Relaxed point defects in Te6Zn5In (R3m)

Each is one defect in a periodic cell, named by the atoms that it adds and removes. Nearby atoms may have rearranged, and its site needn't be the most stable one. Unless it was free, the lattice is the bulk crystal's, which may come from another functional.

One interstitial H atom (HIn6Te36Zn30), relaxed in r2SCAN with the lattice free:
73
Lattice="-13.0028 0 0 -19.5042 -3.7534 -0.0003 0 -2.4991 42.9955" pbc="T T T"
Zn -28.143 -3.808 2.614
Zn -23.838 -3.754 2.606
Zn -19.532 -3.808 2.614
Te -15.19 -1.299 3.482
Te -10.835 -1.265 3.485
Te -6.48 -1.299 3.482
Zn -15.176 -1.293 6.134
Zn -10.835 -1.284 6.136
Zn -6.494 -1.293 6.134
Te -21.67 -2.541 7.003
Te -17.336 -2.541 7.022
Te -13.003 -2.541 7.003
Zn -21.67 -2.543 9.655
Zn -17.336 -2.543 9.67
Zn -13.002 -2.543 9.655
Te -28.17 -3.795 10.534
Te -23.838 -3.792 10.533
Te -19.505 -3.795 10.534
Zn -28.171 -3.794 13.184
Zn -23.838 -3.792 13.184
Zn -19.505 -3.794 13.184
Te -15.17 -1.291 14.059
Te -10.835 -1.29 14.058
Te -6.5 -1.291 14.059
Zn -10.835 -1.289 16.709
Zn -6.5 -1.289 16.709
Zn -2.166 -1.289 16.709
Te -17.336 -2.54 17.583
Te -13.002 -2.54 17.583
Te -8.668 -2.54 17.583
Zn -17.336 -2.538 20.233
Zn -13.002 -2.538 20.233
Zn -8.668 -2.538 20.233
Te -23.838 -3.789 21.107
Te -19.503 -3.789 21.107
Te -15.169 -3.789 21.107
Zn -23.838 -3.787 23.757
Zn -19.503 -3.787 23.757
Zn -15.169 -3.787 23.757
Te -30.339 -5.038 24.631
Te -26.005 -5.038 24.632
Te -21.671 -5.038 24.632
Zn -30.339 -5.037 27.281
Zn -26.005 -5.036 27.282
Zn -21.67 -5.036 27.282
Te -17.336 -2.535 28.156
Te -13.002 -2.534 28.157
Te -8.668 -2.534 28.157
Zn -13.002 -2.532 30.808
Zn -8.667 -2.532 30.808
Zn -4.333 -2.533 30.806
Te -19.504 -3.783 31.683
Te -15.169 -3.783 31.683
Te -10.835 -3.785 31.681
Zn -19.509 -3.778 34.326
Zn -15.163 -3.778 34.326
Zn -10.835 -3.793 34.321
Te -26.002 -5.033 35.337
Te -21.673 -5.033 35.337
Te -17.336 -5.041 35.301
In -4.333 -2.555 37.584
In -12.976 -2.505 37.587
In -8.694 -2.505 37.587
Te -10.835 -3.858 39.281
Te -19.577 -3.734 39.286
Te -15.095 -3.734 39.286
H -17.336 -5.031 40.436
In -26.007 -5.021 41.117
In -21.668 -5.021 41.117
In -17.336 -5.029 42.145
Te -23.838 -6.111 42.949
Te -13.147 -2.609 42.957
Te -8.522 -2.609 42.957
